Relaxed structures: P4/mmm NbIr(110) on Imma Zn2SnO4(001) [spinel (100)]

5 cells of NbIr(110) on 2 of Zn2SnO4(001), with [2-21] along [110]; the film is strained by −0.7% and −3.4% in the plane and +2.7% along its normal. The learned potential PET-MAD placed the film on the substrate, for up to three pairs of terminations. DFT then relaxed up to 6 Å on each side of the interface, with the rest of the substrate held and the rest of the film rigid, and the same atoms of each slab alone.

The interface (30 Ir, 30 Nb, 96 O, 24 Sn and 48 Zn atoms), relaxed in r2SCAN+rVV10:
228
Lattice="5.9844 6.236 0 -5.9844 6.236 0 0 0 50.4" pbc="T T F"
O -1.34 4.676 6.635
O 1.336 4.676 6.639
O -1.34 10.912 6.635
O 1.336 10.912 6.639
O -1.321 1.557 6.7
O 1.316 1.557 6.701
O -1.321 7.793 6.7
O 1.316 7.793 6.701
Sn -0.002 3.121 6.848
Sn -0.002 6.23 6.847
Sn -0.002 9.357 6.848
Sn -0.001 12.466 6.847
Zn -2.993 4.674 7.816
Zn 2.992 4.674 7.816
Zn -4.465 7.793 8.847
Zn -1.53 7.794 8.842
Zn 1.52 7.793 8.847
Zn 4.455 7.794 8.842
O -0.005 0.104 8.854
O -0.004 3.012 8.855
O -0.005 6.34 8.854
O -0.004 9.248 8.855
O -2.996 6.318 8.969
O 2.989 6.318 8.969
O -2.996 9.268 8.97
O 2.988 9.268 8.97
Zn 0 4.676 9.88
Zn -0.001 10.912 9.88
Sn -2.992 3.117 11.02
Sn -2.993 6.235 11.02
Sn 2.992 6.235 11.02
O -4.384 7.794 11.014
O -1.602 7.793 11.016
O 1.601 7.794 11.014
O 4.383 7.793 11.016
Sn -2.992 9.353 11.02
O -4.382 4.675 11.061
O -1.604 4.677 11.06
O 1.602 4.675 11.061
O 4.38 4.677 11.06
Zn 0 1.559 12.244
Zn 0 7.795 12.244
O -2.992 3.224 13.06
O 2.992 3.224 13.06
O -2.992 6.13 13.06
O 2.992 6.13 13.06
Zn -4.488 4.677 13.187
Zn -1.496 4.677 13.187
Zn 1.496 4.677 13.187
Zn 4.488 4.677 13.187
O 0 3.224 13.314
O 0 6.13 13.314
O 0 9.46 13.314
O 0 12.366 13.314
Zn -2.992 7.795 14.13
Zn 2.992 7.795 14.13
O -1.399 4.677 15.346
O 1.399 4.677 15.346
O -1.399 10.913 15.346
O 1.399 10.913 15.346
Sn 0 0 15.352
O -1.399 1.559 15.357
O 1.399 1.559 15.357
Sn 0 3.118 15.352
Sn 0 6.236 15.352
O -1.399 7.795 15.357
O 1.399 7.795 15.357
Sn 0 9.354 15.352
Zn -2.992 4.677 16.574
Zn 2.992 4.677 16.574
O 0 0.106 17.39
O 0 3.013 17.39
O 0 6.341 17.39
O 0 9.248 17.39
Zn -1.496 1.559 17.517
Zn 1.496 1.559 17.517
Zn -1.496 7.795 17.517
Zn 1.496 7.795 17.517
O -2.992 6.341 17.643
O 2.992 6.341 17.643
O -2.992 9.248 17.643
O 2.992 9.248 17.643
Zn 0 4.677 18.46
Zn 0 10.913 18.46
Sn -2.992 3.118 19.682
Sn 2.992 3.118 19.682
O -4.391 4.677 19.687
O -1.593 4.677 19.687
O 1.593 4.677 19.687
O 4.391 4.677 19.687
Sn -2.992 6.236 19.682
Sn 2.992 6.236 19.682
O -4.391 7.795 19.676
O -1.593 7.795 19.676
O 1.593 7.795 19.676
O 4.391 7.795 19.676
Zn 0 1.559 20.903
Zn 0 7.795 20.903
O -2.992 3.224 21.72
O 2.992 3.224 21.72
O -2.992 6.13 21.72
O 2.992 6.13 21.72
Zn -4.488 4.677 21.846
Zn -1.496 4.677 21.846
Zn 1.496 4.677 21.846
Zn 4.488 4.677 21.846
O 0 3.224 21.973
O 0 6.13 21.973
O 0 9.46 21.973
O 0 12.366 21.973
Zn -2.992 7.795 22.789
Zn 2.992 7.795 22.789
Sn 0 0 24.011
O -1.399 1.559 24.017
O 1.399 1.559 24.017
Sn 0 3.118 24.011
O -1.399 4.677 24.006
O 1.399 4.677 24.006
Sn 0 6.236 24.011
O -1.399 7.795 24.017
O 1.399 7.795 24.017
Sn 0 9.354 24.011
O -1.399 10.913 24.006
O 1.399 10.913 24.006
Zn -2.992 4.677 25.233
Zn 2.992 4.677 25.233
O -0.01 0.108 26.047
O 0.002 2.996 26.043
O 0.022 6.358 26.048
O 0.016 9.26 26.046
Zn -4.462 7.768 26.121
Zn -1.463 7.81 26.182
Zn 4.478 7.793 26.179
Zn 1.52 7.857 26.174
O -2.933 6.337 26.277
O 2.956 6.353 26.32
O -2.995 9.254 26.251
O 3.046 9.257 26.367
Zn -0.028 4.675 27.077
Zn 0.029 10.921 27.126
O -4.377 7.75 28.227
Sn 2.939 3.131 28.266
O 1.505 4.633 28.34
O -4.339 4.665 28.268
O 4.368 4.705 28.342
Sn -2.936 6.197 28.298
Sn 2.861 6.207 28.334
O -1.601 7.87 28.303
Sn -2.947 3.159 28.438
O -1.491 4.658 28.45
O 4.364 7.735 28.389
O 1.6 7.884 28.408
Zn 0.013 1.491 29.334
Zn 0.009 8.314 29.555
O 2.926 3.186 30.286
O -2.994 5.996 30.277
O 2.832 5.978 30.325
Zn -1.542 10.798 30.436
O -2.755 3.157 30.505
Zn -1.284 4.825 30.743
O -0.46 6.882 30.75
Zn 1.398 4.45 30.845
O 0.138 9.887 30.803
O 0.707 1.443 31.056
Zn -4.152 4.629 31.177
Zn -3.009 7.652 31.272
Zn 2.818 7.562 31.383
O 4.519 5.206 32.293
Nb -0.498 6.928 32.614
Nb 0.776 1.862 32.891
Nb -2.409 3.312 33.103
Ir 0.036 4.37 33.087
Nb 0.025 10.242 33.162
Nb 2.713 4.953 33.318
Ir -3.599 5.78 33.496
Ir 4.519 6.97 33.488
Ir 1.56 7.948 33.471
Ir -2.444 8.664 33.498
Ir -0.867 2.622 35.296
Nb -1.744 5.191 35.279
Ir 0.67 6.096 35.337
Nb -5.448 6.15 35.329
Nb -0.495 8.606 35.336
Nb 1.645 3.546 35.44
Ir 4.2 4.784 35.438
Ir 1.994 9.893 35.377
Nb 2.995 7.247 35.548
Ir -3.11 7.418 35.604
Nb 1.125 1.842 37.491
Nb -2.392 3.117 37.549
Ir -0.081 4.335 37.459
Ir -3.586 5.532 37.51
Ir 4.777 6.777 37.476
Nb -1.167 6.857 37.458
Ir 1.237 8.036 37.48
Ir -2.395 9.288 37.513
Nb 0.046 10.524 37.475
Nb 2.338 5.431 37.57
Ir -0.608 2.429 39.57
Nb 1.786 3.678 39.574
Nb -1.805 4.925 39.574
Ir 4.18 4.923 39.57
Nb -5.395 6.172 39.574
Ir 0.589 6.17 39.57
Ir -3.002 7.418 39.57
Nb 2.983 7.42 39.574
Nb -0.608 8.667 39.574
Ir 1.786 9.912 39.57
Nb 1.19 1.808 41.648
Nb -2.401 3.055 41.648
Ir -0.012 4.301 41.649
Ir -3.602 5.548 41.649
Nb 2.387 5.549 41.648
Nb -1.204 6.796 41.648
Ir 4.776 6.795 41.649
Ir 1.185 8.043 41.649
Ir -2.405 9.29 41.649
Nb -0.007 10.538 41.648
Ir -0.604 2.428 43.643
Ir 4.184 4.922 43.643
Ir 0.593 6.169 43.643
Ir -2.997 7.417 43.643
Ir 1.79 9.911 43.643
Nb 1.787 3.679 43.785
Nb -1.803 4.926 43.785
Nb -5.394 6.173 43.785
Nb 2.984 7.421 43.785
Nb -0.606 8.668 43.785

The strained slab of P4/mmm NbIr(110) alone (30 Ir and 30 Nb atoms), relaxed in r2SCAN+rVV10:
60
Lattice="5.9844 6.236 0 -5.9844 6.236 0 0 0 24" pbc="T T F"
Nb -2.634 3.034 6.712
Nb -1.234 6.63 6.672
Nb -0.005 10.8 6.69
Nb 1.157 1.8 6.76
Nb 2.232 5.845 6.789
Ir 0.18 4.264 6.949
Ir -3.535 5.489 6.944
Ir 4.806 6.836 6.937
Ir 1.036 8.121 6.931
Ir -2.001 9.089 6.94
Nb 1.939 3.633 8.842
Ir -0.539 2.432 8.905
Nb -1.773 4.762 8.929
Ir 4.239 4.95 8.882
Ir 0.529 6.202 8.911
Ir -2.857 7.336 8.911
Nb 3.003 7.49 8.923
Ir 1.706 9.973 8.919
Nb -5.316 6.274 8.979
Nb -0.573 8.7 9
Nb 2.405 5.543 10.921
Nb 1.24 1.827 10.987
Nb -2.395 3.034 10.991
Ir 0.05 4.29 10.964
Ir -3.553 5.539 10.976
Ir 4.805 6.81 10.98
Ir 1.189 8.044 10.995
Ir -2.332 9.28 10.984
Nb -1.188 6.718 11.054
Nb 0.027 10.619 11.057
Ir -0.575 2.429 13.057
Nb 1.819 3.678 13.061
Nb -1.772 4.925 13.061
Ir 4.212 4.923 13.057
Nb -5.363 6.172 13.061
Ir 0.622 6.17 13.057
Ir -2.969 7.418 13.057
Nb 3.015 7.42 13.061
Nb -0.575 8.667 13.061
Ir 1.819 9.912 13.057
Nb 1.223 1.808 15.135
Nb -2.368 3.055 15.135
Ir 0.021 4.301 15.136
Ir -3.57 5.548 15.136
Nb 2.42 5.549 15.135
Nb -1.171 6.796 15.135
Ir 4.809 6.795 15.136
Ir 1.218 8.043 15.136
Ir -2.373 9.29 15.136
Nb 0.026 10.538 15.135
Ir -0.571 2.428 17.13
Ir 4.217 4.922 17.13
Ir 0.626 6.169 17.13
Ir -2.965 7.417 17.13
Ir 1.823 9.911 17.13
Nb 1.82 3.679 17.271
Nb -1.77 4.926 17.271
Nb -5.361 6.173 17.271
Nb 3.017 7.421 17.271
Nb -0.573 8.668 17.271

The interface (30 Ir, 30 Nb, 96 O, 24 Sn and 48 Zn atoms), relaxed in r2SCAN+rVV10:
228
Lattice="5.9844 6.236 0 -5.9844 6.236 0 0 0 50.4" pbc="T T F"
Zn -3.006 4.676 6.65
Zn 2.978 4.676 6.65
O -0.004 0.123 6.899
O -0.002 2.992 6.9
O -0.004 6.359 6.899
O -0.002 9.228 6.9
Zn -1.316 1.558 7.035
Zn 1.309 1.557 7.042
Zn -1.316 7.794 7.035
Zn 1.309 7.793 7.042
O -2.995 6.438 7.089
O 2.989 6.438 7.089
O -2.995 9.149 7.087
O 2.989 9.149 7.087
Zn -0.003 4.676 7.765
Zn -0.003 10.912 7.765
O -4.354 4.675 9.125
O -1.631 4.677 9.128
O 1.63 4.675 9.125
O 4.353 4.677 9.128
Sn -2.993 6.254 9.199
Sn 2.992 6.254 9.199
O -4.377 7.794 9.201
O -1.608 7.794 9.202
O 1.607 7.794 9.201
O 4.376 7.794 9.202
Sn -2.992 9.334 9.198
Sn 2.992 9.334 9.198
Zn 0.001 1.558 10.399
Zn 0.001 7.794 10.399
O -2.993 3.232 11.231
O 2.992 3.232 11.231
O -2.993 6.123 11.231
O 2.992 6.123 11.231
Zn -4.488 4.677 11.325
Zn -1.496 4.677 11.325
Zn 1.496 4.677 11.325
Zn 4.488 4.677 11.325
O 0 3.224 11.452
O 0 6.13 11.452
O 0 9.46 11.452
O 0 12.366 11.452
Zn -2.992 7.795 12.269
Zn 2.992 7.795 12.269
Sn 0 0 13.49
O -1.399 1.559 13.496
O 1.399 1.559 13.496
Sn 0 3.118 13.49
O -1.399 4.677 13.485
O 1.399 4.677 13.485
Sn 0 6.236 13.49
O -1.399 7.795 13.496
O 1.399 7.795 13.496
Sn 0 9.354 13.49
O -1.399 10.913 13.485
O 1.399 10.913 13.485
Zn -2.992 4.677 14.712
Zn 2.992 4.677 14.712
O 0 0.106 15.528
O 0 3.013 15.528
O 0 6.341 15.528
O 0 9.248 15.528
Zn -1.496 1.559 15.655
Zn 1.496 1.559 15.655
Zn -1.496 7.795 15.655
Zn 1.496 7.795 15.655
O -2.992 6.341 15.782
O 2.992 6.341 15.782
O -2.992 9.248 15.782
O 2.992 9.248 15.782
Zn 0 4.677 16.598
Zn 0 10.913 16.598
Sn -2.992 3.118 17.82
Sn 2.992 3.118 17.82
O -4.391 4.677 17.826
O -1.593 4.677 17.826
O 1.593 4.677 17.826
O 4.391 4.677 17.826
Sn -2.992 6.236 17.82
Sn 2.992 6.236 17.82
O -4.391 7.795 17.814
O -1.593 7.795 17.814
O 1.593 7.795 17.814
O 4.391 7.795 17.814
Zn 0 1.559 19.042
Zn 0 7.795 19.042
O -2.992 3.224 19.858
O 2.992 3.224 19.858
O -2.992 6.13 19.858
O 2.992 6.13 19.858
Zn -4.488 4.677 19.985
Zn -1.496 4.677 19.985
Zn 1.496 4.677 19.985
Zn 4.488 4.677 19.985
O 0 3.224 20.112
O 0 6.13 20.112
O 0 9.46 20.112
O 0 12.366 20.112
Zn -2.992 7.795 20.928
Zn 2.992 7.795 20.928
Sn 0 0 22.15
Sn 0 3.118 22.15
O -1.399 4.677 22.144
O 1.399 4.677 22.144
Sn 0 6.236 22.15
Sn 0 9.354 22.15
O -1.399 10.913 22.144
O 1.399 10.913 22.144
O -1.399 1.559 22.156
O 1.399 1.559 22.156
O -1.399 7.795 22.156
O 1.399 7.795 22.156
Zn -2.992 4.677 23.372
Zn 2.992 4.677 23.372
O 0 0.106 24.188
O 0 3.013 24.188
O 0 6.341 24.188
O 0 9.248 24.188
Zn -1.496 1.559 24.315
Zn 1.496 1.559 24.315
Zn -1.496 7.795 24.315
Zn 1.496 7.795 24.315
O -2.992 6.341 24.442
O 2.992 6.341 24.442
O -2.992 9.248 24.442
O 2.992 9.248 24.442
Zn 0 4.677 25.258
Zn 0 10.913 25.258
O 4.405 4.706 26.448
Sn -2.951 3.09 26.461
O -4.376 4.646 26.465
O -1.605 4.684 26.476
O 1.582 4.686 26.458
Sn -3 6.24 26.475
Sn 3.009 6.234 26.48
O -4.353 7.83 26.498
O -1.566 7.805 26.508
O 1.576 7.779 26.487
O 4.416 7.771 26.509
Sn -2.935 9.394 26.464
Zn 0.105 1.484 27.816
Zn 0.006 7.728 27.786
O 2.996 3.426 28.478
Zn 1.327 4.649 28.51
O 2.842 6.122 28.512
O -2.932 6.193 28.491
O 2.874 9.388 28.478
Zn 1.296 10.63 28.495
O -0.21 3.338 28.702
Zn -1.661 4.702 28.676
O 0.049 12.145 28.721
Zn 4.36 4.856 28.948
O -0.017 6.121 29.033
O -0.123 9.256 29.047
Zn -2.877 7.942 29.353
Zn 2.816 7.756 29.573
O 1.241 1.669 29.829
Sn -0.257 2.814 30.689
O -4.265 4.452 30.672
O -1.674 4.561 30.705
Sn -5.287 6.213 30.739
O 4.405 7.465 30.709
Sn -0.117 6.031 31.048
O 1.433 7.599 31.019
O -2.043 8.443 31.042
O -1.119 11.258 30.962
Sn -0.083 9.432 31.064
O 1.277 4.523 31.579
Nb -2.913 4.705 32.312
Nb 4.46 6.524 32.573
Nb -2.403 8.264 32.916
Nb 1.429 7.633 33.041
Nb 0.216 3.549 33.259
Ir 2.495 5.104 33.318
Ir -4.733 6.965 33.262
Ir -2.353 2.605 33.486
Ir -0.974 6.193 33.458
Ir 0.218 9.98 33.581
Nb -1.731 10.599 35.112
Ir 2.113 2.816 35.19
Nb -2.939 6.488 35.317
Ir 3.144 6.797 35.331
Nb -0.405 1.683 35.354
Ir -1.498 4.254 35.41
Nb 0.795 5.571 35.354
Ir -0.632 8.068 35.388
Nb 1.932 9.303 35.454
Ir 0.686 11.696 35.498
Ir -2.222 2.382 37.441
Nb 0.19 3.629 37.442
Ir 2.581 4.845 37.37
Ir -1.061 6.147 37.446
Nb 4.936 6.166 37.442
Ir -4.601 7.387 37.431
Nb -2.241 8.615 37.442
Nb -3.429 4.838 37.509
Nb 1.332 7.359 37.455
Ir 0.092 9.868 37.472
Nb -0.44 1.764 39.52
Ir 1.954 3.009 39.516
Ir -1.637 4.256 39.516
Ir -5.228 5.503 39.516
Nb 0.757 5.505 39.52
Nb -2.834 6.752 39.52
Ir 3.151 6.75 39.516
Ir -0.44 7.998 39.516
Nb 1.954 9.247 39.52
Nb -1.637 10.494 39.52
Ir -2.237 2.387 41.595
Nb 0.161 3.635 41.593
Nb -3.43 4.882 41.593
Ir 2.55 4.881 41.595
Ir -1.04 6.128 41.595
Nb 4.949 6.129 41.593
Ir -4.631 7.375 41.595
Nb 1.358 7.377 41.593
Nb -2.233 8.624 41.593
Ir 0.156 9.87 41.595
Ir 1.958 3.008 43.588
Ir -1.633 4.255 43.588
Ir -5.223 5.502 43.588
Ir 3.155 6.749 43.588
Ir -0.436 7.997 43.588
Nb -0.438 1.765 43.73
Nb 0.759 5.506 43.73
Nb -2.832 6.754 43.73
Nb 1.956 9.248 43.73
Nb -1.635 10.495 43.73
